Relaxed structures from a DFT study of the reaction MoOCl4* → MoCl4* + O* on Mo(110) precovered with 10.7 NH per nm²

They can include metastable forms and reference structures, such as a clean host or a free molecule. Learned potentials proposed many of the starting structures, and made any amorphous part.

A slab (H12Mo64N12), relaxed in rev-vdW-DF2 with the first 32 atoms held:
88
Lattice="10.9074 0 0 -3.6358 10.2836 0 0 0 25" pbc="T T F"
Mo 0 0 6
Mo 2.727 0 6
Mo 5.454 0 6
Mo 8.181 0 6
Mo -0.909 2.571 6
Mo 1.818 2.571 6
Mo 4.545 2.571 6
Mo 7.272 2.571 6
Mo -1.818 5.142 6
Mo 0.909 5.142 6
Mo 3.636 5.142 6
Mo 6.363 5.142 6
Mo -2.727 7.713 6
Mo 0 7.713 6
Mo 2.727 7.713 6
Mo 5.454 7.713 6
Mo 0.909 1.285 8.226
Mo 3.636 1.285 8.226
Mo 6.363 1.285 8.226
Mo 9.089 1.285 8.226
Mo 0 3.856 8.226
Mo 2.727 3.856 8.226
Mo 5.454 3.856 8.226
Mo 8.181 3.856 8.226
Mo -0.909 6.427 8.226
Mo 1.818 6.427 8.226
Mo 4.545 6.427 8.226
Mo 7.272 6.427 8.226
Mo -1.818 8.998 8.226
Mo 0.909 8.998 8.226
Mo 3.636 8.998 8.226
Mo 6.363 8.998 8.226
Mo 2.712 0.008 10.45
Mo -1.834 5.21 10.44
Mo 6.351 5.174 10.406
Mo 2.718 7.679 10.405
Mo -2.746 7.781 10.442
Mo 10.86 0.046 10.468
Mo 4.567 2.542 10.492
Mo 1.814 2.575 10.484
Mo 7.221 2.591 10.498
Mo 9.964 2.635 10.456
Mo 3.669 5.105 10.472
Mo 0.919 5.159 10.494
Mo 0.008 7.73 10.479
Mo 5.418 7.714 10.458
Mo 1.81 10.266 10.459
Mo 4.503 10.282 10.454
Mo 4.602 6.249 12.605
Mo 3.576 8.756 12.636
Mo 8.977 1.636 12.671
Mo 2.677 3.686 12.716
Mo 8.033 4.311 12.668
Mo 1.836 6.251 12.731
Mo 7.214 6.826 12.665
Mo 0.906 8.819 12.712
Mo 6.223 9.288 12.669
Mo 6.401 0.984 12.764
Mo 3.603 1.112 12.781
Mo 0.795 1.363 12.763
Mo 5.44 3.494 12.81
Mo -0.122 3.936 12.768
Mo -0.988 6.518 12.751
Mo -1.886 9.11 12.766
N 7.435 2.623 13.708
N 6.261 5.25 13.73
N 4.578 10.213 13.78
N 2.3 2.108 13.992
N -0.518 2.316 14.018
N 1.443 4.671 13.986
N -1.411 4.906 14.014
N 0.556 7.229 13.976
N -2.305 7.476 14.01
N -0.364 9.771 14.015
N -3.268 10.003 13.988
N 5.013 1.843 14.068
H 7.374 2.613 14.737
H 6.3 5.282 14.759
H 4.597 10.194 14.808
H 2.23 2.175 15.014
H -0.548 2.338 15.044
H 1.359 4.677 15.008
H -1.436 4.934 15.041
H 0.479 7.241 14.999
H -2.309 7.505 15.036
H -0.388 9.757 15.042
H -3.301 10.038 15.014
H 4.92 1.833 15.091
